Relaxed structures from a DFT study of an O vacancy holding one H in amorphous InGaZnO4 of low density (5.53 g/cm³)

They can include metastable forms and reference structures, such as a clean host or a free molecule. Learned potentials proposed many of the starting structures, and made any amorphous part.

A periodic cell (Ga24HIn24O95Zn24, charge +1), relaxed in r2SCAN:
168
Lattice="13.157 0 0 0 13.157 0 0 0 13.157" pbc="T T T"
O 0.274 9.636 0.043
O 10.472 9.858 0.193
O 8.801 4.879 0.377
In 4.905 8.47 0.413
Zn 3.667 12.885 0.36
Zn 0.435 13.083 0.408
O 6.509 1.623 0.649
O 2.591 4.767 0.622
Ga 9.553 13.136 0.584
O 3.428 1.616 0.681
Zn 5.022 2.825 0.66
In 2.262 10.204 0.739
In 7.957 3.059 0.815
O 10.799 6.892 0.907
In 6.383 11.543 0.911
Zn 9.474 8.351 1.074
Ga 12.04 10.248 1.138
In 6.936 6.19 1.168
O 3.182 8.501 1.496
O 4.25 11.443 1.528
O 0.721 6.403 1.589
O 12.458 11.98 1.594
O 5.945 4.356 1.668
In 10.526 4.782 1.7
Ga 0.071 2.465 1.818
O 11.511 2.888 2.014
O 5.908 7.846 2.209
O 9.717 0.2 2.335
O 1.024 0.922 2.322
Zn 12.298 7.201 2.304
Ga 1.967 5.309 2.353
Zn 2.692 1.967 2.465
O 11.915 9.104 2.626
O 1.617 10.815 2.629
O 1.371 3.537 2.718
O 8.914 3.498 2.721
O 7.239 11.518 2.745
O 8.204 6.317 2.759
O 9.049 9.022 2.904
Zn 10.174 1.937 3.035
O 3.577 5.822 3.145
O 4.247 2.834 3.24
Ga 4.919 4.546 3.224
O 11.508 5.662 3.339
In 3.995 8.018 3.366
Zn 3.534 11.797 3.382
In 0.362 12.389 3.414
Zn 9.068 12.126 3.641
In 7.453 8.033 3.804
O 4.814 0.108 3.885
Ga 10.579 9.377 3.878
O 1.942 7.97 4.101
Ga 6.358 12.317 4.132
Ga 1.709 9.805 4.196
In 8.154 4.918 4.251
O 3.583 10.024 4.332
O 2.132 12.531 4.612
Ga 4.561 1.74 4.722
O 5.941 4.971 4.709
Zn 1.524 3.332 4.84
Ga 12.337 4.925 4.789
O 1.077 5.293 4.834
O 10.238 11.018 4.75
O 7.859 13.135 4.844
O 12.37 0.129 4.932
O 10.164 1.871 4.917
O 5.587 8.204 4.869
O 0.204 10.406 5.031
O 12.762 3.13 5.14
O 2.831 2.039 5.426
O 8.202 6.799 5.408
Ga 1.834 6.845 5.543
O 10.912 8.538 5.485
O 6.21 11.168 5.537
In 8.295 1.775 5.724
Ga 11.76 1.698 5.76
O 5.979 2.121 5.765
Zn 5.402 6.566 5.805
Zn 4.876 9.872 5.763
Zn 12.015 11.707 5.836
O 8.254 3.824 5.971
Ga 2.062 0.432 6.066
O 11.545 5.665 6.258
O 3.485 6.55 6.313
Zn 12.665 9.065 6.293
In 9.92 6.999 6.549
Zn 9.88 10.237 6.596
O 0.669 7.647 6.717
In 6.337 3.892 6.79
Zn 7.088 12.281 6.813
H 0.734 0.742 6.864
O 11.752 10.618 7.4
O 8.157 0.8 7.546
O 11.44 1.541 7.557
O 5.852 5.796 7.611
O 4.371 10.247 7.63
O 8.471 11.19 7.728
O 2.981 13.12 7.657
In 12.963 6.058 7.803
O 9.396 8.744 7.821
O 6.735 8.418 7.953
O 8.897 5.871 8.188
In 3.601 6.053 8.324
Ga 4.268 11.98 8.296
O 5.882 12.833 8.293
Ga 7.268 6.684 8.47
O 6.568 3 8.621
O 1.586 5.666 8.647
O 11.387 7.165 8.627
Zn 9.281 12.809 8.572
Ga 7.99 9.699 8.693
O 0.799 2.621 8.756
Ga 12.104 2.712 8.765
Ga 5.172 9.064 8.761
Ga 6.855 1.181 8.925
O 11.762 4.52 8.852
In 1.568 0.757 9.061
Zn 12.226 11.44 9.115
Ga 10.418 5.689 9.227
Zn 10.726 8.832 9.254
O 3.833 4.311 9.385
O 3.994 7.839 9.442
Zn 1.86 4.018 9.607
O 0.643 12.239 9.75
O 10.579 12.291 9.828
O 6.273 9.913 10.007
O 3.74 11.724 10.089
O 8.26 0.649 10.205
O 7.151 6.879 10.307
In 5.481 3.53 10.368
O 8.961 9.597 10.386
O 5.731 1.421 10.539
O 11.578 2.3 10.515
O 11.78 9.85 10.513
O 1.458 9.318 10.577
O 2.64 1.372 10.757
Zn 1.909 11.288 10.845
Zn 4.212 0.328 10.857
Ga 2.908 8.244 10.909
In 10.21 0.934 11.04
O 10.046 5.994 10.997
O 1.09 4.082 11.426
Zn 5.062 10.795 11.352
In 7.397 8.676 11.452
Ga 13.071 8.965 11.511
In 8.115 5.558 11.635
In 10.191 10.931 11.562
O 7.089 3.826 11.657
O 12.732 7.165 11.71
O 2.675 6.639 11.774
Zn 12.49 3.206 11.906
In 7.112 0.709 12.009
O 4.27 3.719 12.145
O 3.708 9.472 12.068
O 5.317 12.519 12.345
In 2.322 2.666 12.368
Ga 11.222 6.32 12.37
O 10.875 12.697 12.51
Ga 3.891 5.477 12.631
In 0.908 5.798 12.712
O 9.129 1.619 12.834
O 6.315 9.817 12.843
O 1.971 12.037 12.779
O 5.361 6.531 12.862
O 11.997 4.744 12.989
O 8.116 7.464 12.977
O 8.132 12.17 12.961
O 0.366 1.954 13.152

A periodic cell (Ga24HIn24O95Zn24, charge +1), relaxed in HSE06:
168
Lattice="13.157 0 0 0 13.157 0 0 0 13.157" pbc="T T T"
O 0.276 9.645 0.048
O 10.48 9.862 0.193
O 8.819 4.866 0.37
In 4.897 8.473 0.417
Zn 3.675 12.898 0.36
Zn 0.463 13.094 0.421
O 6.519 1.668 0.624
Zn 5.032 2.86 0.619
O 2.598 4.77 0.597
Ga 9.52 13.136 0.586
O 3.436 1.639 0.666
In 7.981 3.061 0.814
In 2.253 10.217 0.754
O 10.798 6.871 0.896
In 6.365 11.533 0.928
Zn 9.486 8.344 1.074
Ga 12.043 10.254 1.145
In 6.909 6.192 1.157
O 3.192 8.54 1.507
O 4.257 11.467 1.539
O 0.735 6.405 1.562
O 12.481 11.98 1.593
O 5.923 4.374 1.664
In 10.534 4.774 1.7
Ga 0.08 2.483 1.812
O 11.519 2.892 2.005
O 5.892 7.84 2.206
O 9.72 0.202 2.329
O 1.034 0.943 2.315
Ga 1.986 5.314 2.311
Zn 12.305 7.192 2.286
Zn 2.703 2.005 2.443
O 11.89 9.097 2.619
O 1.616 10.822 2.638
O 8.921 3.504 2.713
O 1.37 3.562 2.714
O 8.162 6.292 2.748
O 7.218 11.544 2.757
O 9.037 8.992 2.913
Zn 10.182 1.937 3.034
O 3.57 5.833 3.136
Ga 4.914 4.56 3.224
O 4.228 2.861 3.277
O 11.527 5.652 3.327
In 3.993 8.026 3.367
Zn 3.545 11.804 3.4
In 0.383 12.414 3.403
Zn 9.056 12.145 3.646
In 7.444 8.001 3.79
O 4.809 0.138 3.893
Ga 10.563 9.368 3.88
O 1.96 7.977 4.124
Ga 6.351 12.353 4.141
In 8.138 4.905 4.24
Ga 1.716 9.812 4.2
O 3.587 10.025 4.332
O 2.127 12.529 4.617
Ga 4.548 1.759 4.743
O 5.941 4.976 4.703
O 10.229 11.011 4.741
Ga 12.333 4.933 4.798
O 12.383 0.132 4.912
O 10.162 1.85 4.918
Zn 1.516 3.348 4.862
O 1.061 5.296 4.912
O 5.593 8.196 4.859
O 7.854 13.153 4.853
O 0.213 10.392 5.035
O 12.747 3.135 5.128
O 2.817 2.038 5.443
O 8.225 6.785 5.379
O 10.896 8.549 5.496
O 6.168 11.219 5.547
Ga 1.834 6.855 5.564
Ga 11.765 1.694 5.748
In 8.312 1.768 5.75
O 5.966 2.137 5.781
Zn 5.395 6.559 5.808
Zn 4.888 9.872 5.757
Zn 12.006 11.691 5.783
O 8.243 3.81 5.949
Ga 2.06 0.427 6.071
O 11.532 5.684 6.254
O 3.487 6.564 6.332
Zn 12.665 9.074 6.304
In 9.909 6.999 6.543
Zn 9.893 10.224 6.608
O 0.664 7.651 6.732
In 6.351 3.889 6.795
Zn 7.08 12.28 6.832
H 0.725 0.727 6.87
O 11.75 10.638 7.387
O 11.451 1.538 7.541
O 8.155 0.792 7.56
O 5.871 5.785 7.609
O 4.388 10.237 7.637
O 8.459 11.167 7.735
O 2.976 13.103 7.66
In 12.954 6.055 7.792
O 9.406 8.729 7.839
O 6.744 8.409 7.973
O 8.904 5.876 8.185
In 3.587 6.054 8.325
Ga 4.268 11.969 8.292
O 5.871 12.841 8.312
Ga 7.273 6.674 8.483
O 6.571 2.996 8.619
O 1.58 5.634 8.599
Zn 9.25 12.773 8.6
O 11.403 7.141 8.656
Ga 8.001 9.678 8.706
O 0.791 2.586 8.775
Ga 12.099 2.693 8.763
O 11.757 4.499 8.821
Ga 5.179 9.056 8.771
Ga 6.857 1.183 8.934
In 1.578 0.741 9.062
Zn 12.226 11.447 9.104
Ga 10.424 5.666 9.219
Zn 10.732 8.801 9.274
O 3.844 4.321 9.371
O 3.988 7.835 9.434
Zn 1.861 4.003 9.581
O 0.648 12.236 9.747
O 10.579 12.284 9.84
O 6.27 9.894 10.023
O 3.745 11.72 10.084
O 8.257 0.639 10.219
O 7.181 6.892 10.313
In 5.488 3.541 10.352
O 8.957 9.598 10.406
O 5.745 1.438 10.547
O 11.554 2.292 10.512
O 11.79 9.835 10.518
O 1.462 9.313 10.591
Zn 4.233 0.327 10.833
O 2.647 1.357 10.751
Zn 1.915 11.286 10.841
Ga 2.914 8.245 10.907
In 10.2 0.924 11.046
O 10.061 5.961 10.993
O 1.106 4.073 11.414
Zn 5.061 10.794 11.361
In 7.394 8.68 11.466
Ga 13.08 8.959 11.524
O 7.068 3.883 11.636
In 8.134 5.572 11.642
In 10.226 10.912 11.554
O 12.735 7.165 11.726
O 2.666 6.638 11.758
Zn 12.504 3.192 11.892
In 7.102 0.706 12.017
O 4.262 3.732 12.113
O 3.716 9.46 12.066
In 2.332 2.659 12.342
O 5.309 12.523 12.343
Ga 11.232 6.298 12.364
O 10.824 12.681 12.508
Ga 3.886 5.483 12.602
In 0.91 5.786 12.693
O 9.124 1.617 12.829
O 1.984 12.031 12.788
O 5.34 6.545 12.864
O 6.314 9.81 12.862
O 12.021 4.736 12.976
O 8.104 7.455 12.978
O 8.079 12.197 12.999
O 0.385 1.963 13.152

A periodic cell (Ga24HIn24O95Zn24, net moment 1 μB), relaxed in r2SCAN:
168
Lattice="13.157 0 0 0 13.157 0 0 0 13.157" pbc="T T T"
O 0.373 1.96 0.01
O 10.499 9.806 0.064
O 7.953 12.247 0.06
Zn 3.555 12.929 0.303
Zn 0.413 13.101 0.291
O 8.82 4.933 0.37
In 4.865 8.435 0.41
O 2.592 4.75 0.58
Ga 9.508 13.127 0.6
O 3.391 1.648 0.7
O 6.5 1.692 0.662
Zn 5.003 2.849 0.709
In 7.986 3.092 0.727
In 2.244 10.205 0.745
O 10.822 6.927 0.927
Zn 9.466 8.384 1.017
Ga 12.048 10.204 1.027
In 6.225 11.487 1
In 6.939 6.2 1.162
O 12.47 11.956 1.397
O 3.169 8.486 1.523
O 4.027 11.48 1.493
O 0.729 6.364 1.585
O 5.946 4.389 1.685
In 10.538 4.848 1.705
Ga 0.089 2.446 1.835
O 11.566 2.981 2.042
O 5.868 7.778 2.211
O 9.94 0.25 2.3
Ga 1.993 5.264 2.308
Zn 12.336 7.202 2.33
O 1.011 0.905 2.353
Zn 2.695 1.93 2.523
O 11.959 9.118 2.569
O 1.464 10.657 2.634
O 8.946 3.543 2.704
O 8.229 6.392 2.733
O 1.387 3.517 2.752
O 9.089 9.055 2.856
O 6.638 10.863 2.865
Zn 10.207 2.04 3.008
O 4.333 2.761 3.197
Ga 4.932 4.512 3.248
O 3.558 5.757 3.175
In 0.284 12.303 3.301
O 11.54 5.654 3.388
In 4.011 7.99 3.378
Zn 3.571 11.787 3.387
In 7.432 8.16 3.733
Ga 10.618 9.374 3.815
Zn 9.686 12.603 4.017
O 4.897 13.142 4.003
O 1.983 7.896 4.141
In 8.146 4.978 4.206
Ga 1.749 9.748 4.216
Ga 6.453 12.1 4.162
O 3.608 10.014 4.331
O 7.892 0.01 4.464
O 2.098 12.48 4.524
Ga 4.63 1.669 4.691
O 5.971 4.95 4.717
O 10.47 11.014 4.743
O 10.168 1.414 4.848
Ga 12.289 4.819 4.841
Zn 1.432 3.217 4.883
O 5.603 8.216 4.875
O 1.019 5.144 5.004
O 12.62 2.952 5.193
O 2.86 1.983 5.327
O 0.374 10.278 5.269
O 8.179 6.831 5.376
O 10.971 8.454 5.376
Ga 1.887 6.715 5.545
In 8.178 1.697 5.599
O 6.357 11.137 5.706
O 5.999 2.139 5.768
O 8.333 3.749 5.845
Zn 5.481 6.567 5.799
Zn 4.928 9.904 5.755
Zn 12.281 11.613 5.779
Ga 2.075 0.395 5.974
Ga 11.528 1.691 6.091
O 11.499 5.531 6.324
O 3.552 6.442 6.288
Zn 12.698 8.877 6.305
In 9.933 6.963 6.482
Zn 10.01 10.249 6.53
H 0.668 0.78 6.568
O 0.732 7.501 6.723
O 11.555 13.052 6.703
In 6.471 3.899 6.811
Zn 7.159 12.194 7.031
O 8.196 0.743 7.463
O 11.843 10.307 7.503
O 5.941 5.811 7.607
O 4.363 10.269 7.622
O 2.927 13.127 7.605
O 10.869 2.156 7.743
O 9.489 8.703 7.728
O 8.701 11.213 7.674
In 13.006 5.952 7.811
O 6.81 8.511 8.008
Zn 9.94 13.114 7.956
O 8.936 5.907 8.199
In 3.653 6.013 8.315
Ga 4.239 12.003 8.284
O 5.859 12.855 8.335
Ga 7.318 6.749 8.479
O 11.494 7.191 8.542
O 6.661 2.969 8.624
O 1.65 5.58 8.626
Ga 8.194 9.716 8.605
O 0.695 2.608 8.692
Ga 5.193 9.108 8.771
Ga 6.951 1.139 8.95
Ga 12.017 2.856 8.936
Zn 11.098 8.992 8.881
In 1.559 0.791 9.048
Zn 12.25 11.549 8.966
O 11.845 4.665 9.135
Ga 10.454 5.846 9.263
O 3.882 4.264 9.371
O 4.01 7.83 9.394
Zn 1.884 3.95 9.6
O 0.65 12.271 9.701
O 10.617 12.392 9.653
O 6.101 9.936 10.116
O 3.671 11.789 10.063
O 8.18 0.64 10.292
O 7.129 6.923 10.302
In 5.538 3.517 10.365
O 8.862 9.684 10.364
O 11.833 9.868 10.446
O 5.713 1.432 10.547
O 1.468 9.294 10.476
O 11.581 2.256 10.63
O 2.623 1.463 10.713
Zn 4.183 0.371 10.826
Zn 1.87 11.263 10.795
Ga 2.918 8.235 10.861
In 10.122 0.901 10.953
O 10.028 6.149 11.015
O 1.077 4.073 11.409
In 7.329 8.752 11.431
Ga 13.092 8.957 11.439
Zn 4.947 10.822 11.396
In 10.241 10.893 11.391
In 8.113 5.644 11.635
O 7.124 3.885 11.664
O 2.684 6.628 11.739
O 12.751 7.162 11.674
Zn 12.463 3.221 11.977
In 7.038 0.677 12.067
O 4.297 3.713 12.138
O 3.629 9.457 12.086
In 2.329 2.704 12.378
Ga 11.229 6.378 12.374
O 5.221 12.535 12.373
O 10.699 12.629 12.416
Ga 3.905 5.467 12.586
In 0.908 5.807 12.68
O 1.916 12.034 12.701
O 9.137 1.616 12.847
O 5.363 6.523 12.836
O 6.239 9.814 12.882
O 11.99 4.791 12.989
O 8.076 7.518 12.96
O 0.309 9.581 13.136

A periodic cell (Ga24HIn24O95Zn24, net moment 1 μB), relaxed in HSE06:
168
Lattice="13.157 0 0 0 13.157 0 0 0 13.157" pbc="T T T"
O 0.388 1.966 0.003
O 10.499 9.804 0.07
O 7.914 12.272 0.077
Zn 3.558 12.936 0.299
Zn 0.432 13.105 0.295
O 8.834 4.918 0.365
In 4.853 8.441 0.419
O 6.508 1.73 0.633
O 2.591 4.758 0.573
Ga 9.481 13.12 0.604
O 3.399 1.666 0.676
Zn 5.01 2.88 0.67
In 8.007 3.091 0.714
In 2.238 10.216 0.758
O 10.811 6.901 0.924
Zn 9.469 8.375 1.021
Ga 12.047 10.208 1.031
In 6.207 11.482 0.997
In 6.91 6.203 1.15
O 12.48 11.956 1.388
O 3.177 8.518 1.538
O 4.02 11.491 1.491
O 0.733 6.363 1.576
O 5.918 4.408 1.674
In 10.543 4.83 1.704
Ga 0.096 2.452 1.823
O 11.572 2.974 2.038
O 5.858 7.779 2.213
O 9.941 0.237 2.295
O 1.02 0.912 2.33
Ga 1.994 5.268 2.297
Zn 12.328 7.191 2.315
Zn 2.704 1.956 2.492
O 11.928 9.111 2.561
O 1.454 10.652 2.639
O 1.384 3.524 2.746
O 8.947 3.538 2.691
O 8.186 6.355 2.722
O 9.071 9.022 2.875
O 6.632 10.931 2.862
Zn 10.206 2.03 2.997
O 4.311 2.788 3.223
Ga 4.92 4.529 3.241
O 3.549 5.771 3.169
In 0.302 12.316 3.28
O 11.539 5.638 3.381
In 4.015 8.005 3.38
Zn 3.594 11.799 3.395
In 7.431 8.102 3.731
Ga 10.603 9.374 3.817
O 4.891 0.031 3.99
Zn 9.676 12.608 4.018
In 8.128 4.95 4.192
O 2.014 7.913 4.169
Ga 1.768 9.764 4.224
Ga 6.444 12.153 4.162
O 3.623 10.024 4.327
O 7.892 0.042 4.459
O 2.103 12.492 4.51
Ga 4.619 1.698 4.707
O 5.969 4.952 4.702
O 10.465 11.014 4.737
Ga 12.291 4.836 4.847
O 10.16 1.436 4.85
Zn 1.43 3.23 4.895
O 5.613 8.204 4.873
O 1.016 5.157 5.004
O 12.616 2.974 5.215
O 8.204 6.804 5.347
O 0.407 10.284 5.288
O 2.854 1.991 5.353
O 10.966 8.466 5.382
In 8.175 1.694 5.617
Ga 1.89 6.719 5.554
Zn 4.952 9.908 5.747
O 6.309 11.213 5.709
O 5.994 2.155 5.779
O 8.316 3.74 5.833
Zn 5.463 6.548 5.797
Zn 12.287 11.616 5.754
Ga 2.088 0.388 5.97
Ga 11.53 1.695 6.075
O 11.503 5.572 6.319
O 3.549 6.433 6.306
Zn 12.712 8.885 6.294
In 9.925 6.966 6.465
Zn 10.031 10.252 6.544
H 0.68 0.76 6.581
O 0.729 7.495 6.727
O 11.57 13.062 6.676
In 6.48 3.894 6.821
Zn 7.169 12.18 7.066
O 8.2 0.739 7.472
O 11.855 10.311 7.509
O 5.964 5.799 7.601
O 4.39 10.253 7.628
O 2.941 13.112 7.599
O 10.87 2.121 7.744
O 9.53 8.673 7.744
O 8.688 11.166 7.667
In 13.003 5.957 7.812
Zn 9.99 0.049 7.961
O 6.828 8.498 8.039
O 8.957 5.92 8.195
In 3.637 6.006 8.32
Ga 4.252 11.987 8.279
O 5.862 12.852 8.364
Ga 7.328 6.731 8.49
O 6.663 2.964 8.626
O 1.648 5.53 8.572
O 11.551 7.177 8.632
Ga 8.23 9.678 8.609
O 0.678 2.565 8.711
Ga 5.197 9.086 8.78
Ga 12.007 2.832 8.942
Zn 11.156 8.984 8.868
In 1.577 0.77 9.034
Ga 6.955 1.141 8.96
Zn 12.24 11.565 8.974
O 11.832 4.638 9.084
Ga 10.467 5.836 9.263
O 3.895 4.269 9.362
O 3.993 7.818 9.386
Zn 1.882 3.926 9.581
O 0.656 12.272 9.691
O 10.611 12.411 9.651
O 3.669 11.787 10.053
O 6.059 9.89 10.155
O 8.174 0.664 10.313
O 7.153 6.914 10.308
In 5.543 3.523 10.358
O 8.83 9.693 10.387
O 1.461 9.286 10.488
O 11.831 9.867 10.464
O 5.716 1.448 10.554
O 11.539 2.266 10.636
O 2.627 1.458 10.696
Zn 4.194 0.37 10.796
Zn 1.869 11.26 10.789
Ga 2.914 8.234 10.862
In 10.111 0.89 10.973
O 10.044 6.098 11.021
O 1.088 4.07 11.403
In 7.308 8.74 11.44
Zn 4.925 10.818 11.407
In 10.236 10.869 11.392
Ga 13.091 8.954 11.455
In 8.13 5.645 11.642
O 7.105 3.922 11.656
O 2.669 6.626 11.729
O 12.752 7.166 11.709
Zn 12.473 3.211 11.968
In 7.022 0.677 12.07
O 4.283 3.732 12.114
O 3.617 9.445 12.095
In 2.336 2.7 12.353
Ga 11.235 6.357 12.378
O 5.213 12.537 12.365
O 10.646 12.601 12.41
Ga 3.891 5.476 12.574
In 0.908 5.797 12.678
O 1.923 12.03 12.702
O 5.334 6.541 12.843
O 9.146 1.613 12.859
O 6.234 9.803 12.903
O 12.009 4.782 12.989
O 8.06 7.505 12.959
O 0.31 9.593 13.142

A periodic cell (Ga24HIn24O95Zn24, charge -1), relaxed in r2SCAN:
168
Lattice="13.157 0 0 0 13.157 0 0 0 13.157" pbc="T T T"
O 0.313 9.518 0.023
O 10.476 9.828 0.092
O 7.934 12.27 0.067
Zn 0.434 13.095 0.25
Zn 3.543 12.919 0.275
O 8.817 4.919 0.387
In 4.859 8.447 0.424
O 2.602 4.756 0.61
Ga 9.504 13.13 0.591
O 3.42 1.646 0.666
O 6.502 1.704 0.665
Zn 5.012 2.868 0.693
In 8.007 3.076 0.774
In 2.216 10.216 0.775
O 10.823 6.917 0.933
Zn 9.472 8.387 1.019
Ga 12.043 10.205 1.033
In 6.218 11.496 1
In 6.934 6.207 1.169
O 12.48 11.957 1.31
O 3.157 8.491 1.526
O 4.025 11.483 1.478
O 0.713 6.33 1.623
O 5.948 4.392 1.69
In 10.562 4.819 1.701
Ga 0.12 2.419 1.805
O 11.6 2.952 2.059
O 1.07 0.874 2.243
O 5.857 7.78 2.225
O 9.918 0.259 2.295
Ga 1.986 5.244 2.353
Zn 12.326 7.197 2.354
Zn 2.73 1.896 2.499
O 11.95 9.113 2.58
O 1.407 3.477 2.748
O 8.982 3.518 2.732
O 8.212 6.381 2.744
O 1.441 10.708 2.655
O 9.085 9.027 2.867
O 6.654 10.872 2.861
Zn 10.266 2.016 3.058
O 4.331 2.77 3.196
O 3.56 5.763 3.192
Ga 4.935 4.519 3.254
In 0.196 12.396 3.285
O 11.523 5.627 3.4
In 3.992 8.016 3.386
Zn 3.561 11.817 3.367
In 7.428 8.148 3.75
Ga 10.611 9.339 3.836
O 4.927 0.021 3.942
Zn 9.688 12.57 3.989
O 1.976 7.936 4.149
Ga 6.455 12.118 4.149
In 8.178 4.98 4.223
Ga 1.731 9.81 4.246
O 3.611 10.036 4.313
O 7.909 0.004 4.469
O 2.157 12.56 4.486
Ga 4.638 1.676 4.689
O 5.982 4.951 4.723
Ga 12.292 4.784 4.845
O 10.399 10.972 4.762
O 10.214 1.348 4.892
Zn 1.445 3.201 4.875
O 1.026 5.145 4.927
O 5.598 8.219 4.891
O 12.646 2.919 5.219
O 2.896 2.023 5.376
O 8.213 6.828 5.385
O 11.026 8.421 5.375
O 0.476 10.328 5.426
Ga 1.863 6.724 5.521
Zn 12.254 11.746 5.459
In 8.206 1.691 5.595
Zn 4.907 9.917 5.749
O 6.311 11.175 5.701
O 6.021 2.137 5.755
Zn 5.452 6.561 5.796
O 8.35 3.74 5.851
Ga 2.101 0.405 5.962
Ga 11.591 1.6 6.127
O 11.503 5.486 6.33
O 3.528 6.429 6.279
Zn 12.737 8.938 6.358
In 9.97 6.971 6.501
H 0.711 0.82 6.595
Zn 10.06 10.252 6.569
O 0.707 7.472 6.714
In 6.477 3.901 6.799
O 11.599 12.943 6.832
Zn 7.137 12.194 7.031
O 8.17 0.747 7.463
O 5.938 5.815 7.603
O 11.813 10.246 7.559
O 4.358 10.261 7.625
O 2.953 13.142 7.599
O 10.895 2.136 7.736
O 9.485 8.697 7.739
O 8.686 11.22 7.673
In 12.994 5.943 7.818
O 6.806 8.519 8.015
Zn 9.857 13.061 7.978
O 8.925 5.89 8.203
In 3.637 6.018 8.307
Ga 4.232 11.993 8.286
O 5.853 12.843 8.36
Ga 7.319 6.755 8.476
O 11.462 7.173 8.517
O 6.645 2.971 8.614
Ga 8.205 9.714 8.607
Zn 12.244 11.794 8.63
O 0.699 2.627 8.704
O 1.637 5.601 8.654
Ga 5.188 9.103 8.777
Ga 12.018 2.856 8.935
Zn 11.134 8.99 8.915
In 1.581 0.809 9.027
Ga 6.93 1.146 8.952
O 11.837 4.662 9.154
Ga 10.438 5.836 9.27
O 3.873 4.267 9.359
O 4 7.824 9.393
Zn 1.881 3.966 9.613
O 0.617 12.293 9.618
O 10.629 12.39 9.649
O 6.068 9.928 10.136
O 3.639 11.788 10.056
O 8.17 0.652 10.283
O 7.137 6.933 10.302
In 5.532 3.534 10.357
O 8.836 9.72 10.373
O 5.703 1.447 10.549
O 1.46 9.28 10.488
O 11.8 9.754 10.534
O 11.568 2.264 10.626
O 2.632 1.473 10.701
Zn 1.807 11.262 10.737
Zn 4.182 0.364 10.817
In 10.119 0.895 10.938
Ga 2.919 8.233 10.87
O 10.029 6.139 11.027
O 1.08 4.086 11.422
In 7.327 8.764 11.439
Zn 4.914 10.822 11.402
In 10.285 10.889 11.371
Ga 13.102 8.917 11.477
O 7.116 3.897 11.648
In 8.108 5.649 11.648
O 12.77 7.114 11.686
O 2.683 6.629 11.756
Zn 12.463 3.224 11.964
In 7.036 0.693 12.066
O 4.293 3.734 12.133
O 3.631 9.447 12.093
In 2.336 2.706 12.369
Ga 11.234 6.364 12.383
O 5.218 12.538 12.355
O 10.676 12.636 12.401
Ga 3.903 5.479 12.607
In 0.918 5.798 12.718
O 1.921 12.011 12.654
O 9.134 1.624 12.842
O 5.363 6.533 12.846
O 6.243 9.815 12.9
O 11.975 4.768 13.008
O 8.075 7.514 12.964
O 0.378 1.966 13.127
